Relaxed structures: C2/c Bi2Se3O10(100) on Amm2 SrNb6O16(010)

2 cells of Bi2Se3O10(100) on 2 of SrNb6O16(010), with [001] along [100]; the film is strained by −0.2% and −3.9% in the plane and +2.4% along its normal. The learned potential PET-MAD placed the film on the substrate, for up to three pairs of terminations. DFT then relaxed up to 6 Å on each side of the interface, with the rest of the substrate held and the rest of the film rigid, and the same atoms of each slab alone.

The interface (24 Bi, 48 Nb, 248 O, 36 Se and 8 Sr atoms), relaxed in r2SCAN+rVV10:
364
Lattice="7.7164 0 0 0 14.8051 0 0 0 60.48" pbc="T T F"
O 1.882 4.424 7.934
O 5.74 4.424 7.934
O 3.836 2.37 8.646
O 7.694 2.37 8.646
Nb 1.953 2.936 9.007
Nb 5.811 2.936 9.007
O 3.797 5.824 9.137
O 7.655 5.824 9.137
O 1.902 7.828 9.107
O 5.761 7.828 9.107
Nb 1.774 5.99 9.307
Nb 5.632 5.99 9.307
O 1.893 13.293 9.441
O 5.751 13.293 9.441
Sr 3.81 14.705 9.813
Sr 7.668 14.705 9.813
O 1.887 1.362 10.33
O 5.745 1.362 10.33
O 1.929 4.085 10.44
O 5.787 4.085 10.44
O 1.918 10.433 10.434
O 5.776 10.433 10.434
Nb 2.066 8.612 10.938
Nb 5.924 8.612 10.938
Nb 1.869 12.247 10.953
Nb 5.727 12.247 10.953
O 0.017 8.449 11.057
O 3.875 8.449 11.057
O 3.827 12.462 11.104
O 7.685 12.462 11.104
O 1.898 6.43 11.225
O 5.757 6.43 11.225
O 3.808 1.2 12.115
O 7.666 1.2 12.115
O 1.911 14.034 12.214
O 5.77 14.034 12.214
Nb 1.782 1.202 12.324
Nb 5.641 1.202 12.324
Nb 2.027 4.875 12.497
Nb 5.886 4.875 12.497
O 0.012 5.118 12.551
O 3.87 5.118 12.551
O 1.937 3.054 12.883
O 5.795 3.054 12.883
O 1.924 8.689 12.907
O 5.783 8.689 12.907
O 1.924 11.685 13.014
O 5.782 11.685 13.014
O 1.929 0.619 14.252
O 5.787 0.619 14.252
O 1.929 5.731 14.252
O 5.787 5.731 14.252
Sr 0 7.399 14.252
Sr 3.858 7.399 14.252
O 0 9.996 14.252
O 3.858 9.996 14.252
Nb 1.929 10.228 14.252
Nb 5.787 10.228 14.252
O 0 13.265 14.252
O 3.858 13.265 14.252
Nb 1.929 13.394 14.252
Nb 5.787 13.394 14.252
O 1.929 11.663 15.54
O 5.787 11.663 15.54
O 1.929 8.649 15.566
O 5.787 8.649 15.566
O 1.929 3.175 15.767
O 5.787 3.175 15.767
O 0 5.337 16.021
O 3.858 5.337 16.021
Nb 1.929 4.996 16.129
Nb 5.787 4.996 16.129
O 0 1.27 16.18
Nb 1.929 1.252 16.173
O 3.858 1.27 16.18
Nb 5.787 1.252 16.173
O 1.929 13.993 16.239
O 5.787 13.993 16.239
O 1.929 6.59 17.423
O 5.787 6.59 17.423
O 0 8.672 17.483
Nb 1.929 8.655 17.489
O 3.858 8.672 17.483
Nb 5.787 8.655 17.489
Nb 1.929 12.399 17.534
Nb 5.787 12.399 17.534
O 0 12.739 17.642
O 3.858 12.739 17.642
O 1.929 10.578 17.896
O 5.787 10.578 17.896
O 1.929 1.247 18.097
O 5.787 1.247 18.097
O 1.929 4.261 18.123
O 5.787 4.261 18.123
O 0 2.594 19.411
O 3.858 2.594 19.411
Nb 1.929 2.825 19.411
Nb 5.787 2.825 19.411
O 0 5.863 19.411
O 3.858 5.863 19.411
Nb 1.929 5.992 19.411
Nb 5.787 5.992 19.411
O 1.929 8.021 19.411
O 5.787 8.021 19.411
O 1.929 13.133 19.411
O 5.787 13.133 19.411
Sr 0 14.802 19.411
Sr 3.858 14.802 19.411
O 1.929 1.247 20.724
O 5.787 1.247 20.724
O 1.929 4.261 20.699
O 5.787 4.261 20.699
O 1.929 10.578 20.925
O 5.787 10.578 20.925
O 0 12.739 21.18
O 3.858 12.739 21.18
O 0 8.672 21.338
Nb 1.929 8.655 21.332
O 3.858 8.672 21.338
Nb 5.787 8.655 21.332
Nb 1.929 12.399 21.287
Nb 5.787 12.399 21.287
O 1.929 6.59 21.398
O 5.787 6.59 21.398
O 0 1.27 22.641
Nb 1.929 1.252 22.648
O 3.858 1.27 22.641
Nb 5.787 1.252 22.648
O 1.929 13.993 22.582
O 5.787 13.993 22.582
Nb 1.929 4.996 22.692
Nb 5.787 4.996 22.692
O 0 5.337 22.8
O 3.858 5.337 22.8
O 1.928 3.177 23.095
O 5.79 3.183 23.105
O 2.007 8.646 23.272
O 5.707 8.63 23.27
O 2.037 11.668 23.277
O 5.693 11.678 23.276
O 0.027 10.022 24.324
Sr 0.038 7.351 24.439
Nb 5.919 10.227 24.431
O 1.955 5.787 24.484
O 5.791 5.827 24.478
Nb 2.067 10.234 24.477
O 1.906 0.621 24.589
O 5.758 0.636 24.624
O 7.712 13.281 24.584
Nb 1.845 13.574 24.598
Nb 5.705 13.558 24.642
Sr 3.86 7.344 24.737
O 3.848 13.254 24.712
O 3.886 9.952 24.771
O 1.719 11.595 25.844
O 5.918 11.593 25.844
O 0.034 4.811 25.871
O 1.702 8.687 25.906
O 6.037 8.662 25.898
O 3.871 4.985 26.059
Nb 5.835 4.878 26.254
Nb 1.921 4.873 26.351
O 3.743 1.369 26.73
O 5.803 13.936 26.726
O 5.846 3.127 26.796
O 1.844 13.932 26.809
O 0.131 1.189 26.879
Nb 5.609 1.186 27.14
O 1.908 3.221 27.281
O 1.768 6.329 27.395
O 5.984 6.322 27.417
Nb 1.829 1.273 27.473
O 3.865 8.12 27.556
Nb 1.701 12.213 27.649
Nb 5.828 8.322 27.703
Nb 1.854 8.455 27.746
Nb 5.664 12.071 27.666
O 3.823 12.181 27.687
O 5.744 10.231 28.179
O 1.947 10.258 28.192
O 7.645 12.307 28.209
O 0.002 8.278 28.267
O 3.681 14.767 28.584
O 5.821 1.311 28.861
O 3.927 5.323 29.238
O 1.502 1.245 29.354
O 2.406 7.622 29.737
O 2.265 12.78 29.66
Se 3.709 13.631 29.702
O 5.244 7.731 29.771
O 5.16 12.791 29.8
Se 3.866 6.792 29.864
O 7.188 4.992 31.015
O 3.339 2.562 31.231
Se 5.014 2.854 31.226
Se 1.001 4.299 31.169
O 3.702 14.319 31.227
Bi 1.841 0.977 31.417
Se 4.862 10.131 31.4
Se 0.951 11.195 31.418
O 7.076 11.73 31.358
O 3.245 9.654 31.54
O 3.816 6.613 31.552
O 5.676 1.585 32.146
O 0.681 2.86 32.088
Bi 5.818 13.367 32.338
Bi 2.006 7.972 32.354
O 5.662 9.011 32.401
O 1.658 12.403 32.382
O 1.64 5.232 32.468
Bi 5.886 6.074 32.537
O 4.991 4.024 32.591
O 4.724 11.464 32.567
O 0.811 9.944 32.669
O 0.003 0.244 33.74
O 3.032 1.329 33.835
O 3.989 13.597 33.897
O 0.097 7.659 33.964
Bi 6.61 2.19 34.129
O 4.071 6.061 34.125
Bi 2.757 4.247 34.235
O 3.068 8.52 34.172
Bi 2.765 11.783 34.223
O 6.89 12.594 34.152
O 6.973 5.185 34.298
Bi 6.701 9.661 34.311
Se 3.693 0.238 34.905
O 5.372 0.599 34.916
Se 7.632 13.867 35.044
O 1.651 5.975 35.135
O 5.466 7.899 35.091
O 1.542 13.421 35.085
Se 0.018 6.4 35.219
Se 3.862 7.42 35.227
O 4.897 3.2 35.571
O 1.029 3.306 35.582
O 4.897 10.602 35.571
O 1.029 10.709 35.582
O 7.365 1.446 36.696
O 3.421 4.93 36.694
O 7.365 8.849 36.696
O 3.421 12.332 36.694
Se 0.968 2.392 36.963
Se 4.808 4.099 36.96
Se 0.968 9.795 36.963
Se 4.808 11.502 36.96
O 2.357 1.564 37.228
O 6.133 5.038 37.227
O 2.357 8.966 37.228
O 6.133 12.44 37.227
O 4.743 3.184 38.34
O 4.743 10.587 38.34
O 0.877 3.291 38.352
O 0.877 10.694 38.352
Se 5.828 0.095 38.813
O 0.328 5.954 38.791
Se 1.952 6.407 38.792
Se 5.828 7.498 38.813
O 0.328 13.357 38.791
Se 1.952 13.809 38.792
O 4.182 0.464 38.855
O 4.182 7.867 38.855
Bi 2.974 2.187 39.681
Bi 6.83 4.289 39.69
Bi 2.974 9.589 39.681
Bi 6.83 11.692 39.69
O 6.546 1.307 39.784
O 2.656 5.214 39.793
O 6.546 8.71 39.784
O 2.656 12.617 39.793
O 1.811 0.271 40.02
O 1.811 7.674 40.02
O 5.722 6.229 40.057
O 5.722 13.632 40.057
O 1.039 2.521 41.341
O 4.838 3.954 41.3
O 1.039 9.923 41.341
O 4.838 11.356 41.3
O 4.025 1.475 41.576
O 0.19 4.977 41.566
O 4.025 8.878 41.576
O 0.19 12.38 41.566
Bi 7.593 0.607 41.68
Bi 3.738 5.897 41.665
Bi 7.593 8.009 41.68
Bi 3.738 13.299 41.665
O 6.386 2.33 42.508
Se 4.738 2.688 42.548
O 6.386 9.733 42.508
Se 4.738 10.091 42.548
Se 0.893 3.79 42.571
O 2.517 4.242 42.578
Se 0.893 11.193 42.571
O 2.517 11.645 42.578
O 1.976 6.901 43.012
O 5.825 7.008 43.023
O 1.976 14.304 43.012
O 5.825 14.41 43.023
O 0.5 1.229 44.135
O 4.444 5.148 44.136
O 0.5 8.631 44.135
O 4.444 12.55 44.136
Se 1.887 0.398 44.4
Se 5.763 6.094 44.403
Se 1.887 7.8 44.4
Se 5.763 13.496 44.403
O 3.212 1.337 44.668
O 7.153 5.265 44.668
O 3.212 8.739 44.668
O 7.153 12.668 44.668
O 1.823 6.886 45.781
O 5.673 6.992 45.793
O 1.823 14.288 45.781
O 5.673 14.395 45.793
Se 6.701 2.733 46.269
Se 2.885 3.768 46.3
O 1.23 4.166 46.286
Se 6.701 10.135 46.269
Se 2.885 11.171 46.3
O 1.23 11.569 46.286
O 5.111 2.224 46.39
O 5.111 9.627 46.39
Bi 0.085 5.882 47.106
Bi 0.085 13.285 47.106
Bi 3.87 0.495 47.165
Bi 3.87 7.898 47.165
O 7.505 1.621 47.337
O 6.493 4.085 47.337
O 3.567 4.971 47.26
O 7.505 9.024 47.337
O 6.493 11.488 47.337
O 3.567 12.374 47.26
O 2.727 2.452 47.499
O 2.727 9.855 47.499
O 1.973 0.022 48.746
O 1.973 7.424 48.746
O 5.684 6.159 48.802
O 5.684 13.562 48.802
O 1.066 4.992 48.963
O 1.066 12.395 48.963
O 4.826 1.173 49.133
Bi 0.872 2.11 49.119
O 4.826 8.576 49.133
Bi 0.872 9.512 49.119
Bi 4.751 4.216 49.208
Bi 4.751 11.618 49.208
O 7.314 0.409 49.878
O 6.783 3.161 49.946
O 7.314 7.811 49.878
O 6.783 10.564 49.946
Se 1.74 6.177 50.001
Se 1.74 13.579 50.001
Se 5.681 0.019 50.051
Se 5.681 7.422 50.051
O 3.308 5.642 50.215
O 3.308 13.045 50.215
O 5.481 4.724 51.391
O 5.481 12.126 51.391
Se 6.767 3.672 51.617
Se 6.767 11.075 51.617
O 0.466 4.399 51.905
O 0.466 11.802 51.905
O 6.403 2.392 52.516
O 6.403 9.794 52.516

The strained slab of C2/c Bi2Se3O10(100) alone (24 Bi, 120 O and 36 Se atoms), relaxed in r2SCAN+rVV10:
180
Lattice="7.7164 0 0 0 14.8051 0 0 0 38.4" pbc="T T F"
O 4.305 14.38 7.153
O 3.732 5.857 7.478
O 4.76 8.325 8.176
Se 3.633 7.164 8.389
O 2.036 13.477 8.448
Se 3.641 13.748 8.455
O 2.088 7.794 8.568
O 4.524 12.442 9.069
O 7.324 12.019 9.768
O 3.914 14.796 9.806
O 7.053 4.656 9.934
Se 4.966 10 10.039
Se 1.147 11.376 9.985
Se 4.793 2.919 10.139
Se 0.901 4.051 10.087
O 3.822 6.697 10.063
O 3.131 2.553 10.315
O 3.327 9.736 10.346
Bi 2.055 0.692 10.854
Bi 2.035 8.005 10.921
Bi 5.799 13.206 10.874
O 5.614 1.732 11.018
O 5.764 8.802 10.975
O 1.871 12.487 11.08
O 0.695 2.721 11.208
O 1.6 5.187 11.166
Bi 5.808 6.142 11.216
O 0.823 10.088 11.169
O 4.779 4.155 11.372
O 5.12 11.195 11.416
O 0.103 0.289 12.527
O 0.056 7.661 12.604
O 4.055 13.467 12.639
O 3.06 1.128 12.707
O 3.973 6.212 12.74
O 7.013 12.581 12.776
O 3.038 8.662 12.904
Bi 6.675 9.7 12.882
Bi 2.777 11.629 12.949
Bi 6.685 2.23 12.952
Bi 2.739 4.361 12.977
O 6.904 5.225 12.998
O 5.436 0.511 13.716
O 5.452 7.97 13.742
O 1.635 13.38 13.734
Se 7.706 13.798 13.732
Se 3.842 14.8 13.757
O 1.592 6.019 13.893
Se 7.67 6.461 13.897
Se 3.829 7.551 13.907
O 4.903 3.199 14.293
O 1.035 3.305 14.304
O 4.903 10.601 14.293
O 1.035 10.707 14.304
O 7.371 1.445 15.417
O 3.427 4.928 15.416
O 7.371 8.848 15.417
O 3.427 12.331 15.416
Se 0.974 2.391 15.684
Se 4.814 4.098 15.681
Se 0.974 9.793 15.684
Se 4.814 11.5 15.681
O 2.363 1.562 15.949
O 6.139 5.036 15.949
O 2.363 8.965 15.949
O 6.139 12.439 15.949
O 4.749 3.183 17.062
O 0.883 3.29 17.074
O 4.749 10.585 17.062
O 0.883 10.692 17.074
Se 5.834 0.094 17.534
O 0.334 5.953 17.512
Se 1.958 6.405 17.513
Se 5.834 7.496 17.534
O 0.334 13.355 17.512
Se 1.958 13.808 17.513
O 4.188 0.463 17.577
O 4.188 7.865 17.577
Bi 2.98 2.185 18.402
Bi 6.835 4.288 18.412
Bi 2.98 9.588 18.402
Bi 6.835 11.69 18.412
O 6.552 1.306 18.505
O 2.662 5.213 18.515
O 6.552 8.709 18.505
O 2.662 12.616 18.515
O 1.817 0.27 18.741
O 1.817 7.672 18.741
O 5.728 6.228 18.778
O 5.728 13.63 18.778
O 4.844 3.952 20.021
O 4.844 11.355 20.021
O 1.045 2.519 20.063
O 1.045 9.922 20.063
O 4.031 1.474 20.297
O 0.196 4.976 20.287
O 4.031 8.877 20.297
O 0.196 12.378 20.287
Bi 7.599 0.605 20.401
Bi 3.744 5.895 20.386
Bi 7.599 8.008 20.401
Bi 3.744 13.298 20.386
O 6.392 2.329 21.229
O 6.392 9.731 21.229
Se 4.744 2.687 21.27
Se 0.899 3.788 21.292
O 2.523 4.241 21.299
Se 4.744 10.089 21.27
Se 0.899 11.191 21.292
O 2.523 11.643 21.299
O 1.982 6.9 21.733
O 5.831 7.006 21.744
O 1.982 14.302 21.733
O 5.831 14.409 21.744
O 0.506 1.227 22.856
O 4.45 5.146 22.858
O 0.506 8.63 22.856
O 4.45 12.549 22.858
Se 1.893 0.396 23.122
Se 5.769 6.092 23.124
Se 1.893 7.799 23.122
Se 5.769 13.495 23.124
O 3.218 1.335 23.389
O 7.159 5.264 23.39
O 3.218 8.738 23.389
O 7.159 12.666 23.39
O 1.828 6.884 24.502
O 5.679 6.991 24.514
O 1.828 14.287 24.502
O 5.679 14.393 24.514
Se 6.707 2.731 24.991
Se 2.89 3.767 25.021
O 1.236 4.165 25.007
Se 6.707 10.134 24.991
Se 2.89 11.169 25.021
O 1.236 11.567 25.007
O 5.117 2.223 25.112
O 5.117 9.625 25.112
Bi 0.091 5.881 25.827
Bi 0.091 13.283 25.827
Bi 3.876 0.494 25.887
Bi 3.876 7.897 25.887
O 3.573 4.97 25.981
O 3.573 12.372 25.981
O 7.511 1.62 26.058
O 6.499 4.084 26.058
O 7.511 9.022 26.058
O 6.499 11.486 26.058
O 2.733 2.451 26.22
O 2.733 9.853 26.22
O 1.979 0.02 27.467
O 5.69 6.157 27.523
O 1.979 7.423 27.467
O 5.69 13.56 27.523
O 1.072 4.991 27.684
O 1.072 12.394 27.684
Bi 0.878 2.108 27.84
Bi 0.878 9.511 27.84
O 4.832 1.172 27.855
Bi 4.757 4.214 27.929
O 4.832 8.574 27.855
Bi 4.757 11.617 27.929
O 7.32 0.407 28.599
O 7.32 7.81 28.599
O 6.789 3.16 28.668
Se 1.746 6.175 28.723
O 6.789 10.562 28.668
Se 1.746 13.578 28.723
Se 5.686 0.018 28.773
Se 5.686 7.42 28.773
O 3.313 5.641 28.937
O 3.313 13.043 28.937
O 5.487 4.722 30.112
O 5.487 12.125 30.112
Se 6.773 3.671 30.338
Se 6.773 11.073 30.338
O 0.471 4.398 30.627
O 0.471 11.8 30.627
O 6.409 2.39 31.237
O 6.409 9.793 31.237

The interface (24 Bi, 48 Nb, 248 O, 36 Se and 8 Sr atoms), relaxed in r2SCAN+rVV10:
364
Lattice="7.7164 0 0 0 14.8051 0 0 0 60.48" pbc="T T F"
O 1.938 1.073 7.888
O 5.796 1.073 7.888
O 0.021 8.468 8.415
O 3.88 8.468 8.415
O 1.962 10.428 8.38
O 5.821 10.428 8.38
O 0.031 12.49 8.458
O 3.89 12.49 8.458
O 1.95 6.51 8.698
O 5.808 6.51 8.698
Nb 1.921 8.445 8.832
Nb 5.779 8.445 8.832
Nb 1.837 12.226 8.926
Nb 5.695 12.226 8.926
Nb 1.938 1.299 9.573
Nb 5.796 1.299 9.573
O 1.939 3.468 9.763
O 5.797 3.468 9.763
O 0.01 1.399 9.979
O 3.868 1.399 9.979
O 1.956 13.978 9.976
O 5.814 13.978 9.976
Nb 1.943 5.21 10.135
Nb 5.801 5.21 10.135
O 0.012 5.585 10.349
O 3.87 5.585 10.349
O 1.925 8.556 10.653
O 5.783 8.556 10.653
O 1.854 11.618 10.724
O 5.712 11.618 10.724
O 1.892 0.66 12.043
O 5.751 0.66 12.043
O 3.855 9.961 11.965
O 7.713 9.961 11.965
O 3.853 13.252 12.021
O 7.712 13.252 12.021
Nb 1.828 13.599 11.989
Nb 5.686 13.599 11.989
O 1.935 5.748 12.101
O 5.793 5.748 12.101
Nb 1.989 10.249 12.135
Nb 5.847 10.249 12.135
Sr 0.005 7.36 12.187
Sr 3.863 7.36 12.187
O 1.917 8.662 13.342
O 5.775 8.662 13.342
O 1.933 11.624 13.341
O 5.791 11.624 13.341
O 1.929 3.175 13.576
O 5.787 3.175 13.576
O 0 5.337 13.83
O 3.858 5.337 13.83
Nb 1.929 4.996 13.938
Nb 5.787 4.996 13.938
O 0 1.27 13.989
Nb 1.929 1.252 13.982
O 3.858 1.27 13.989
Nb 5.787 1.252 13.982
O 1.929 13.993 14.048
O 5.787 13.993 14.048
O 1.929 6.59 15.232
O 5.787 6.59 15.232
O 0 8.672 15.292
Nb 1.929 8.655 15.298
O 3.858 8.672 15.292
Nb 5.787 8.655 15.298
Nb 1.929 12.399 15.342
Nb 5.787 12.399 15.342
O 0 12.739 15.45
O 3.858 12.739 15.45
O 1.929 10.578 15.705
O 5.787 10.578 15.705
O 1.929 1.247 15.906
O 5.787 1.247 15.906
O 1.929 4.261 15.931
O 5.787 4.261 15.931
O 0 2.594 17.219
O 3.858 2.594 17.219
Nb 1.929 2.825 17.219
Nb 5.787 2.825 17.219
O 0 5.863 17.219
O 3.858 5.863 17.219
Nb 1.929 5.992 17.219
Nb 5.787 5.992 17.219
O 1.929 8.021 17.219
O 5.787 8.021 17.219
O 1.929 13.133 17.219
O 5.787 13.133 17.219
Sr 0 14.802 17.219
Sr 3.858 14.802 17.219
O 1.929 1.247 18.533
O 5.787 1.247 18.533
O 1.929 4.261 18.507
O 5.787 4.261 18.507
O 1.929 10.578 18.734
O 5.787 10.578 18.734
O 0 12.739 18.988
O 3.858 12.739 18.988
O 0 8.672 19.147
Nb 1.929 8.655 19.14
O 3.858 8.672 19.147
Nb 5.787 8.655 19.14
Nb 1.929 12.399 19.096
Nb 5.787 12.399 19.096
O 1.929 6.59 19.207
O 5.787 6.59 19.207
O 0 1.27 20.45
O 3.858 1.27 20.45
O 1.929 13.993 20.39
O 5.787 13.993 20.39
Nb 1.929 1.252 20.457
Nb 5.787 1.252 20.457
Nb 1.929 4.996 20.501
Nb 5.787 4.996 20.501
O 0 5.337 20.609
O 3.858 5.337 20.609
O 1.929 3.175 20.863
O 5.787 3.175 20.863
O 1.929 8.649 21.064
O 5.787 8.649 21.064
O 1.929 11.663 21.09
O 5.787 11.663 21.09
O 1.929 0.619 22.378
O 5.787 0.619 22.378
O 1.929 5.731 22.378
O 5.787 5.731 22.378
Sr 0 7.399 22.378
Sr 3.858 7.399 22.378
O 0 9.996 22.378
O 3.858 9.996 22.378
Nb 1.929 10.228 22.378
Nb 5.787 10.228 22.378
O 0 13.265 22.378
O 3.858 13.265 22.378
Nb 1.929 13.394 22.378
Nb 5.787 13.394 22.378
O 1.92 11.682 23.607
O 5.786 11.67 23.608
O 5.788 8.642 23.731
O 1.923 8.701 23.75
O 1.841 3.134 23.797
O 5.854 3.171 23.866
O 3.862 5.232 24.115
Nb 1.937 4.934 24.16
O 7.708 5.323 24.156
Nb 1.785 1.205 24.311
Nb 5.636 1.234 24.262
Nb 5.804 4.972 24.257
O 3.807 1.31 24.362
O 1.954 14.038 24.402
O 5.717 14.039 24.4
O 7.668 1.166 24.455
O 1.948 6.501 25.477
O 3.828 12.433 25.529
O 7.684 12.525 25.481
O 0.012 8.426 25.644
O 3.876 8.538 25.648
Nb 5.916 8.58 25.645
O 5.724 6.495 25.656
Nb 2.056 8.632 25.719
Nb 5.735 12.241 25.678
Nb 1.865 12.277 25.677
O 5.734 1.398 26.195
O 2.012 4.181 26.178
O 5.828 10.407 26.168
O 1.852 10.45 26.195
O 1.941 1.361 26.258
O 5.765 4.147 26.3
Sr 7.662 14.72 26.917
Sr 3.836 14.7 26.958
O 5.762 13.236 27.204
O 1.885 13.298 27.195
Nb 1.791 6.032 27.382
O 7.676 5.839 27.535
Nb 5.866 2.805 27.629
Nb 2.015 2.977 27.563
Nb 5.651 5.869 27.615
O 1.913 7.854 27.599
O 3.825 5.856 27.662
O 5.699 7.964 27.711
O 0.095 2.477 27.813
O 3.827 2.392 27.94
O 6.067 0.911 28.719
O 1.912 4.412 28.737
O 5.745 4.209 28.826
Se 5.763 8.276 29.49
O 5.882 6.581 29.616
O 7.067 9.235 29.573
O 3.784 14.664 29.611
O 4.232 8.932 29.656
Se 5.316 0.222 30.011
O 6.291 13.797 30.464
O 1.25 6.258 31.139
O 5.487 1.352 31.216
O 1.381 13.583 31.238
Se 2.768 5.598 31.361
Se 6.835 11.451 31.428
Se 2.886 12.826 31.444
Se 6.634 4.346 31.497
O 5.725 8.168 31.504
O 5.186 11.119 31.505
O 4.967 4.043 31.765
Bi 4.009 9.27 31.983
Bi 3.692 2.325 32.325
O 7.413 3.088 32.352
O 7.612 10.262 32.374
O 3.77 14.001 32.352
Bi 7.589 14.675 32.438
O 2.469 4.292 32.55
O 3.462 6.714 32.485
Bi 7.617 7.623 32.529
O 6.767 5.52 32.787
O 2.656 11.733 32.759
O 6.862 12.635 32.8
O 1.874 1.782 33.908
O 1.871 9.086 33.993
O 4.875 9.994 34.05
O 5.822 0.095 34.064
O 4.798 2.587 34.133
O 5.855 7.558 34.168
O 1.054 14.086 34.213
Bi 0.67 3.789 34.292
Bi 4.517 5.809 34.333
O 1.044 6.623 34.347
Bi 0.783 11.058 34.327
Bi 4.507 13.037 34.28
O 7.204 1.979 35.041
O 3.4 0.027 35.095
Se 1.787 0.515 35.143
O 7.23 9.386 35.13
Se 5.618 1.444 35.157
O 3.417 7.456 35.247
Se 5.593 8.976 35.198
Se 1.764 7.866 35.253
O 6.664 4.641 35.664
O 2.797 4.747 35.675
O 6.664 12.043 35.664
O 2.797 12.15 35.675
O 1.416 2.887 36.789
O 5.189 6.371 36.787
O 1.416 10.29 36.789
O 5.189 13.773 36.787
Se 2.735 3.833 37.055
Se 6.575 5.54 37.053
Se 2.735 11.236 37.055
Se 6.575 12.942 37.053
O 4.124 3.005 37.321
O 0.184 6.479 37.32
O 4.124 10.407 37.321
O 0.184 13.881 37.32
O 6.511 4.625 38.433
O 2.644 4.732 38.445
O 6.511 12.028 38.433
O 2.644 12.134 38.445
Se 3.719 0.445 38.885
Se 7.595 1.536 38.906
O 5.949 1.905 38.948
O 2.095 7.395 38.884
Se 3.719 7.847 38.885
Se 7.595 8.939 38.906
O 5.949 9.307 38.948
O 2.095 14.798 38.884
Bi 4.742 3.628 39.773
Bi 0.88 5.73 39.783
Bi 4.742 11.03 39.773
Bi 0.88 13.133 39.783
O 0.597 2.748 39.877
O 4.423 6.655 39.886
O 0.597 10.151 39.877
O 4.423 14.058 39.886
O 7.489 0.267 40.15
O 3.578 1.712 40.113
O 7.489 7.67 40.15
O 3.578 9.114 40.113
O 2.806 3.961 41.434
O 6.605 5.394 41.393
O 2.806 11.364 41.434
O 6.605 12.797 41.393
O 5.792 2.916 41.669
O 1.957 6.418 41.659
O 5.792 10.319 41.669
O 1.957 13.82 41.659
Bi 1.644 2.048 41.773
Bi 5.505 7.337 41.758
Bi 1.644 9.45 41.773
Bi 5.505 14.74 41.758
O 0.437 3.771 42.601
Se 6.505 4.129 42.641
O 0.437 11.174 42.601
Se 6.505 11.532 42.641
Se 2.66 5.231 42.664
O 4.284 5.683 42.671
Se 2.66 12.633 42.664
O 4.284 13.086 42.671
O 3.743 0.94 43.105
O 7.592 1.046 43.116
O 3.743 8.342 43.105
O 7.592 8.448 43.116
O 2.268 2.669 44.228
O 6.212 6.589 44.229
O 2.268 10.072 44.228
O 6.212 13.991 44.229
Se 7.53 0.132 44.496
Se 3.654 1.839 44.493
Se 7.53 7.535 44.496
Se 3.654 9.241 44.493
O 4.979 2.777 44.761
O 1.203 6.706 44.761
O 4.979 10.18 44.761
O 1.203 14.109 44.761
O 3.59 0.924 45.874
O 7.44 1.031 45.886
O 3.59 8.326 45.874
O 7.44 8.433 45.886
Se 0.752 4.174 46.362
Se 4.652 5.209 46.393
O 2.998 5.607 46.379
Se 0.752 11.576 46.362
Se 4.652 12.612 46.393
O 2.998 13.009 46.379
O 6.878 3.665 46.483
O 6.878 11.068 46.483
Bi 1.852 7.323 47.199
Bi 1.852 14.726 47.199
Bi 5.637 1.936 47.258
Bi 5.637 9.339 47.258
O 1.556 3.062 47.43
O 0.544 5.526 47.43
O 5.334 6.412 47.353
O 1.556 10.464 47.43
O 0.544 12.929 47.43
O 5.334 13.815 47.353
O 4.494 3.893 47.592
O 4.494 11.296 47.592
O 3.741 1.463 48.838
O 3.741 8.865 48.838
O 7.452 0.197 48.895
O 7.452 7.6 48.895
O 2.833 6.433 49.056
O 2.833 13.836 49.056
O 6.593 2.614 49.226
Bi 2.64 3.551 49.212
O 6.593 10.017 49.226
Bi 2.64 10.953 49.212
Bi 6.518 5.656 49.301
Bi 6.518 13.059 49.301
O 1.365 1.85 49.971
O 0.834 4.602 50.039
O 1.365 9.252 49.971
O 0.834 12.004 50.039
Se 3.507 0.215 50.094
Se 7.448 1.46 50.144
Se 3.507 7.617 50.094
Se 7.448 8.863 50.144
O 5.075 7.083 50.308
O 5.075 14.486 50.308
O 7.248 6.165 51.484
O 7.248 13.567 51.484
Se 0.818 5.113 51.71
Se 0.818 12.515 51.71
O 2.233 5.84 51.998
O 2.233 13.243 51.998
O 0.454 3.833 52.609
O 0.454 11.235 52.609
